Relaxed surfaces of Ni2B (I4/mcm)

Miller indices refer to the conventional cell with roughly a = 5.0 Å, c = 4.2 Å. A slab's termination, or an adsorbate's site, needn't be the most stable one. Unless it was free, the lattice is the bulk crystal's, which may come from another functional.

A (211) slab (12 B and 24 Ni atoms), relaxed in r2SCAN:
36
Lattice="4.0716 0 0 -0.7989 6.4344 0 0 0 24.7194" pbc="T T F"
B 1.685 4.141 7.198
Ni 0.454 0.832 7.305
Ni -0.352 4.487 7.406
Ni 2.583 2.332 7.464
B 0.597 2.767 7.732
Ni 1.682 6.066 7.795
B 3.498 1.089 8.964
Ni 1.582 4.114 9.187
Ni 1.51 1.431 9.419
Ni -0.397 5.717 9.424
Ni 3.603 3.046 9.723
B 1.645 6.067 9.897
B 0.518 4.511 10.923
Ni 3.476 1.069 11.059
Ni 1.495 2.701 11.397
Ni 2.583 4.835 11.377
Ni 1.411 0.037 11.702
B 3.533 3.022 11.849
B 2.428 1.491 12.871
Ni 0.479 4.475 13.018
Ni 0.395 1.811 13.322
Ni 2.579 6.112 13.343
Ni 2.485 3.444 13.661
B 1.372 0.002 13.796
B -0.554 4.88 14.822
Ni 2.358 1.466 14.997
Ni 0.38 3.081 15.3
Ni 1.488 5.23 15.295
Ni 0.308 0.398 15.532
B 2.463 3.423 15.756
Ni -0.591 4.881 16.925
B 1.292 1.746 16.987
Ni 2.242 0.026 17.313
Ni 3.379 2.18 17.256
Ni 1.435 3.681 17.414
B 0.205 0.372 17.521

A (101) slab (10 B and 20 Ni atoms), relaxed in r2SCAN:
30
Lattice="4.0716 0 0 -1.0909 3.9227 0 0 0 28.9119" pbc="T T F"
Ni 2.576 2.181 7.073
B 0.546 2.663 7.346
Ni 0.637 0.621 7.482
Ni 2.681 0.032 8.557
B 1.624 1.845 8.81
Ni -0.405 2.36 9.14
Ni 0.701 0.527 10.196
B 2.727 1.018 10.457
Ni 1.698 2.854 10.692
Ni -0.317 2.29 11.793
B 3.817 0.193 12.051
Ni 1.785 0.694 12.318
Ni 1.782 2.784 13.395
B -0.254 3.286 13.655
Ni -0.191 1.191 13.915
Ni 1.866 0.63 14.997
B 0.838 2.458 15.257
Ni 2.874 2.96 15.516
Ni -0.11 1.127 16.594
B 1.93 1.628 16.861
Ni 0.901 3.454 17.119
Ni 2.958 2.89 18.219
B 3.02 0.803 18.455
Ni 0.974 1.294 18.716
Ni 0.989 3.384 19.772
B -1.04 3.899 20.102
Ni 3.066 1.789 20.355
Ni 1.038 1.2 21.43
B 0.038 3.081 21.566
Ni 2.079 3.563 21.839

A (112) slab (12 B and 24 Ni atoms), relaxed in r2SCAN:
36
Lattice="4.0716 0 0 0 6.9674 0 0 0 24.2148" pbc="T T F"
Ni 0.693 1.742 7.142
Ni 3.635 3.999 7.642
Ni 3.635 6.452 7.642
B 1.649 0.095 7.686
B 1.649 3.389 7.686
Ni 2.737 1.742 8.238
Ni 1.642 5.226 8.525
Ni 0.676 0.562 9.449
Ni 0.676 2.922 9.449
B 2.701 3.504 9.369
B 2.701 6.947 9.369
Ni 3.727 5.226 9.954
Ni 2.795 1.742 10.618
B 3.817 3.495 11.217
Ni 1.793 4.052 11.197
Ni 1.793 6.399 11.197
B 3.817 6.956 11.217
Ni 0.776 1.742 11.849
Ni 3.88 5.226 12.366
B 0.839 0.011 12.998
Ni 2.863 0.568 13.017
Ni 2.863 2.916 13.017
B 0.839 3.473 12.998
Ni 1.861 5.226 13.597
Ni 0.928 1.742 14.261
B 1.954 0.021 14.845
B 1.954 3.463 14.845
Ni 3.979 4.045 14.765
Ni 3.979 6.406 14.765
Ni 3.014 1.742 15.69
Ni 1.919 5.226 15.977
B 3.007 3.579 16.529
B 3.007 6.873 16.529
Ni 1.021 0.516 16.572
Ni 1.021 2.968 16.572
Ni 3.963 5.226 17.073

A (312) slab (18 B and 36 Ni atoms), relaxed in r2SCAN:
54
Lattice="4.0716 0 0 0.292 10.0285 0 0 0 25.2553" pbc="T T F"
B 2.791 8.088 7.242
Ni 0.756 8.426 7.428
Ni 2.501 0.092 7.509
Ni 3.67 6.342 7.817
Ni 1.546 4.85 7.946
B 1.703 6.828 8.051
B 3.515 1.75 8.319
Ni 1.518 2.192 8.527
Ni 3.569 3.787 8.644
Ni 0.417 0.111 9.062
Ni 2.674 8.46 9.182
B 2.437 0.54 9.452
B 0.515 5.45 9.52
Ni 2.592 5.872 9.913
Ni 0.621 7.524 9.914
Ni 1.487 3.761 10.311
Ni 3.475 2.135 10.351
B 3.529 4.191 10.716
B 1.609 9.199 10.789
Ni 3.678 9.613 11.149
Ni 1.412 1.232 11.166
Ni 0.491 5.831 11.585
Ni 2.594 7.517 11.602
B 2.426 2.89 12.013
B 0.555 7.917 11.984
Ni 0.404 3.286 12.399
Ni 2.499 4.954 12.405
Ni 1.572 9.568 12.85
Ni 3.375 1.208 12.856
B 1.354 1.604 13.243
B 3.517 6.605 13.271
Ni 1.478 7.005 13.653
Ni 3.581 8.691 13.67
Ni 2.367 3.262 14.089
Ni 0.394 4.909 14.107
B 0.251 0.303 14.539
B 2.462 5.323 14.466
Ni 2.293 0.732 14.944
Ni 0.304 2.359 14.905
Ni 3.451 6.998 15.341
Ni 1.479 8.65 15.342
B 3.556 9.072 15.735
B 1.342 3.953 15.803
Ni 1.398 6.062 16.074
Ni 3.363 4.382 16.193
Ni 0.211 0.707 16.612
Ni 2.262 2.301 16.729
B 0.265 2.744 16.936
B 2.369 7.694 17.204
Ni 2.525 9.672 17.309
Ni 0.402 8.18 17.438
Ni 1.279 4.401 17.747
Ni 3.315 6.096 17.828
B 1.281 6.434 18.013

A (332) slab (22 B and 44 Ni atoms), relaxed in r2SCAN:
66
Lattice="6.9674 0 0 0 7.2188 0 0 0 24.1786" pbc="T T F"
Ni 1.742 1.884 7.047
Ni 1.742 6.688 7.023
B 0.138 0.746 7.178
B 3.345 0.746 7.178
Ni 0.544 4.461 7.185
Ni 2.939 4.461 7.185
Ni 5.226 0.229 7.816
B 3.554 6.245 7.853
B 6.897 6.245 7.853
Ni 4.039 2.49 8.015
Ni 6.412 2.49 8.015
Ni 5.226 4.977 7.985
Ni 1.742 3.093 9.029
Ni 0.578 0.675 9.123
Ni 2.906 0.675 9.123
B 3.498 4.269 9.051
B 6.953 4.269 9.051
Ni 1.742 5.49 9.072
Ni 5.226 1.211 10.047
B 3.496 2.447 10.04
B 6.955 2.447 10.04
Ni 5.226 3.636 10.009
Ni 4.053 6.041 10.031
Ni 6.398 6.041 10.031
B 3.5 0.573 11.107
B 6.951 0.573 11.107
Ni 1.742 1.801 11.062
Ni 0.564 4.201 11.057
Ni 2.92 4.201 11.057
Ni 1.742 6.628 11.107
Ni 4.054 2.357 12.089
Ni 6.397 2.357 12.089
Ni 5.226 4.768 12.082
B 3.493 5.967 12.089
B 6.958 5.967 12.089
Ni 5.226 7.165 12.097
Ni 0.564 0.513 13.122
Ni 2.92 0.513 13.122
Ni 1.742 2.913 13.117
B 3.5 4.142 13.071
B 6.951 4.142 13.071
Ni 1.742 5.305 13.071
B 3.496 2.267 14.138
B 6.955 2.267 14.138
Ni 5.226 3.503 14.132
Ni 4.053 5.892 14.148
Ni 6.398 5.892 14.148
Ni 5.226 1.078 14.169
B 3.498 0.445 15.127
B 6.953 0.445 15.127
Ni 1.742 1.622 15.15
Ni 0.578 4.04 15.056
Ni 2.906 4.04 15.056
Ni 1.742 6.443 15.107
Ni 4.039 2.224 16.163
Ni 6.412 2.224 16.163
Ni 5.226 6.956 16.193
B 3.554 5.688 16.325
B 6.897 5.688 16.325
Ni 5.226 4.485 16.362
Ni 0.544 0.253 16.994
Ni 2.939 0.253 16.994
B 0.138 3.968 17.001
B 3.345 3.968 17.001
Ni 1.742 2.83 17.132
Ni 1.742 5.245 17.156

A (321) slab (16 B and 32 Ni atoms), relaxed in r2SCAN with the first 18 atoms held:
48
Lattice="4.0716 0 0 1.3829 9.6658 0 0 0 24.2733" pbc="T T F"
B 3.818 8.398 10.24
Ni 1.574 3.293 10.345
Ni 3.588 2.156 10.784
B 2.727 6.716 10.889
Ni 3.672 4.831 11.013
Ni 4.763 6.92 11.416
B 1.636 5.034 11.539
Ni 4.847 9.594 11.645
Ni 2.79 8.458 12.084
B 0.545 3.352 12.189
Ni 1.49 1.467 12.312
Ni 2.581 3.556 12.716
B 3.526 1.67 12.839
Ni 2.665 6.23 12.945
Ni 4.679 5.094 13.384
B 3.818 9.654 13.489
Ni 4.763 7.768 13.612
Ni 0.399 0.192 14.016
B 3.982 7.114 7.193
Ni 0.902 5.316 7.256
Ni 1.937 7.455 7.425
B 2.903 5.72 7.564
Ni 0.446 0.449 7.92
Ni 3.881 8.87 8.171
Ni 2.508 1.855 8.385
B 1.476 3.683 8.372
Ni 3.518 4.019 8.621
B 0.492 2.208 8.828
Ni 3.813 6.669 9.15
Ni 1.754 5.511 9.5
B 3.503 0.412 9.606
Ni 1.78 8.184 9.676
Ni 1.499 0.599 10.139
B 2.745 7.972 14.157
Ni 0.475 2.875 14.269
Ni 2.488 1.731 14.603
B 1.65 6.298 14.796
Ni 2.601 4.416 14.876
B 4.653 4.646 15.4
Ni 3.684 6.558 15.438
Ni 3.782 9.205 15.556
Ni 1.73 8.006 15.89
Ni 0.373 0.983 16.256
B 3.494 2.718 16.259
B 2.402 1.284 16.538
Ni 1.517 3.107 16.619
Ni 1.592 5.733 16.715
Ni 3.629 4.493 17.068

A (111) slab (32 B and 64 Ni atoms), relaxed in r2SCAN:
96
Lattice="6.4838 0 0 1.0034 11.7525 0 0 0 24.7211" pbc="T T F"
Ni 4.475 0.656 7.169
Ni 4.167 10.377 7.159
Ni 1.695 0.989 7.519
Ni 5.354 6.916 7.608
B 6.343 0.235 7.74
B 1.625 2.943 7.848
B 5.309 8.861 7.753
Ni 6.178 2.312 7.862
B 3.61 6.11 7.857
Ni 3.325 8.145 7.856
Ni 3.579 2.528 8.349
Ni 4.925 4.518 8.377
Ni 0.865 8.304 8.376
Ni 2.11 10.377 8.353
Ni 2.326 4.718 8.566
Ni 6.13 10.542 8.567
B 0.391 3.949 8.843
B 2.19 6.79 8.854
B 4.953 1.016 9.024
B 4.045 9.773 9.018
Ni 3.061 0.116 9.205
Ni 6.814 5.98 9.195
Ni 0.382 0.442 9.712
Ni 5.38 8.289 9.721
Ni 1.648 2.398 9.759
Ni 4.136 6.302 9.765
Ni 5.491 2.715 10.108
Ni 2.725 8.575 10.118
B 3.585 1.863 10.327
B 5.448 4.788 10.324
B 0.83 7.734 10.329
B 2.693 10.66 10.334
Ni 3.486 3.972 10.568
Ni 7.231 9.854 10.57
Ni 4.878 0.353 11.008
Ni 0.863 4.25 10.993
Ni 2.123 6.239 10.991
Ni 4.609 10.124 11.008
Ni 2.255 0.621 11.436
Ni 6.002 6.51 11.436
B 2.194 2.753 11.723
B 4.047 5.671 11.736
B 5.927 8.617 11.722
B 1.315 11.545 11.707
Ni 0.276 1.895 11.932
Ni 4.009 7.767 11.927
Ni 4.121 2.186 12.356
Ni 5.381 4.166 12.358
Ni 1.373 8.053 12.363
Ni 2.633 10.033 12.365
Ni 2.744 4.453 12.794
Ni 6.478 10.325 12.789
B 5.439 0.675 13.014
B 0.827 3.602 12.999
B 2.707 6.549 12.985
B 4.56 9.466 12.998
Ni 0.752 5.71 13.286
Ni 4.499 11.599 13.285
Ni 0.873 0.114 13.713
Ni 2.145 2.095 13.713
Ni 4.631 5.981 13.731
Ni 5.891 7.97 13.728
Ni 6.007 2.366 14.151
Ni 3.268 8.248 14.153
B 4.061 1.56 14.387
B 5.924 4.486 14.392
B 1.306 7.431 14.397
B 3.169 10.357 14.394
Ni 4.028 3.645 14.603
Ni 1.263 9.504 14.613
Ni 5.369 0.025 15.009
Ni 1.373 3.931 15
Ni 2.618 5.918 14.957
Ni 5.106 9.822 14.962
Ni 2.69 0.351 15.516
Ni 6.423 6.239 15.526
B 2.709 2.446 15.703
B 1.801 11.204 15.697
B 4.563 5.43 15.867
B 6.363 8.271 15.878
Ni 0.624 1.677 16.154
Ni 4.427 7.502 16.156
Ni 5.889 3.916 16.345
Ni 1.829 7.702 16.344
Ni 4.643 1.843 16.368
Ni 3.175 9.691 16.372
Ni 3.429 4.075 16.865
B 3.144 6.109 16.864
B 5.129 9.277 16.873
Ni 7.059 9.908 16.86
B 5.891 0.232 16.981
B 1.445 3.359 16.968
Ni 1.4 5.304 17.113
Ni 5.059 11.231 17.202
Ni 2.587 1.843 17.563
Ni 2.278 11.564 17.552

A (321) slab (32 B and 64 Ni atoms), relaxed in r2SCAN:
96
Lattice="4.0716 0 0 -1.3059 19.3315 0 0 0 24.8179" pbc="T T F"
Ni 0.457 0.558 7.206
Ni 1.198 18.65 7.548
Ni 2.548 1.935 7.669
B -0.8 13.397 7.748
B 1.645 3.753 7.759
Ni 0.18 11.594 7.831
B 0.564 2.322 8.035
Ni 3.672 4.057 8.02
Ni 1.208 13.751 7.969
B 2.181 12.033 8.071
Ni 1.126 16.365 8.361
Ni -0.434 6.731 8.463
Ni 1.603 5.497 8.731
Ni -0.905 15.154 8.691
Ni -0.867 17.81 8.801
B 3.509 0.392 8.875
Ni 1.646 8.137 8.923
B 0.605 9.953 8.935
Ni 2.645 10.32 9.086
Ni 1.482 0.623 9.407
B -0.37 8.499 9.353
B 1.163 18.072 9.456
Ni 1.553 3.307 9.706
Ni 3.028 12.978 9.719
Ni 3.574 2.154 10.021
Ni 0.966 11.811 10.075
B 0.097 16.387 10.088
B 2.637 6.694 10.153
Ni 1.039 14.491 10.231
Ni 3.609 4.814 10.252
Ni 2.156 16.592 10.629
Ni 0.636 6.9 10.683
B 1.583 5.056 10.801
B -0.982 14.741 10.761
Ni 0.74 9.573 10.908
Ni 2.182 19.256 10.888
Ni 2.74 8.462 11.276
Ni 0.126 18.115 11.281
B 0.488 3.345 11.485
Ni 2.889 11.098 11.509
B 1.939 12.974 11.489
Ni 1.483 1.481 11.576
Ni 2.552 3.568 12.005
Ni -0.069 13.216 11.977
B 3.519 1.686 12.083
B 0.865 11.328 12.081
Ni 2.62 6.244 12.205
Ni 0.034 15.898 12.171
Ni 0.55 5.092 12.647
Ni 2.036 14.746 12.613
B -0.281 9.662 12.737
B 1.136 19.304 12.735
Ni 0.653 7.774 12.841
Ni 2.103 17.422 12.813
Ni 0.407 0.177 13.242
B 2.717 8.016 13.328
Ni 1.767 9.891 13.309
B 0.096 17.644 13.333
Ni 0.458 2.875 13.537
Ni 1.915 12.528 13.541
Ni 2.473 1.734 13.93
Ni -0.156 11.417 13.91
B -0.999 15.934 14.017
B 1.566 6.249 14.057
Ni -0.052 14.09 14.135
Ni 2.5 4.398 14.189
Ni 3.616 6.499 14.587
Ni 1.046 16.176 14.566
B 0.487 4.603 14.73
Ni -0.382 9.179 14.743
B 2.019 14.296 14.665
Ni 1.081 18.836 14.797
Ni 1.627 8.012 15.099
Ni -0.969 17.683 15.112
Ni 0.408 1.035 15.411
B 3.493 2.917 15.362
B 0.954 12.491 15.465
Ni 2.01 10.67 15.732
B 2.452 1.266 15.942
B -0.021 11.037 15.882
Ni 3.01 12.853 15.895
Ni 1.451 3.18 16.017
Ni 1.489 5.836 16.127
Ni -1.019 15.493 16.087
Ni 1.018 14.258 16.355
Ni 3.53 4.624 16.456
B 2.475 8.956 16.747
Ni 3.447 7.239 16.849
Ni 0.984 16.933 16.798
B 0.02 18.668 16.783
Ni 0.404 9.396 16.987
B 1.384 7.593 17.07
B -1.061 17.237 17.059
Ni 2.107 19.055 17.149
Ni 3.458 2.34 17.27
Ni 1.433 1.1 17.612
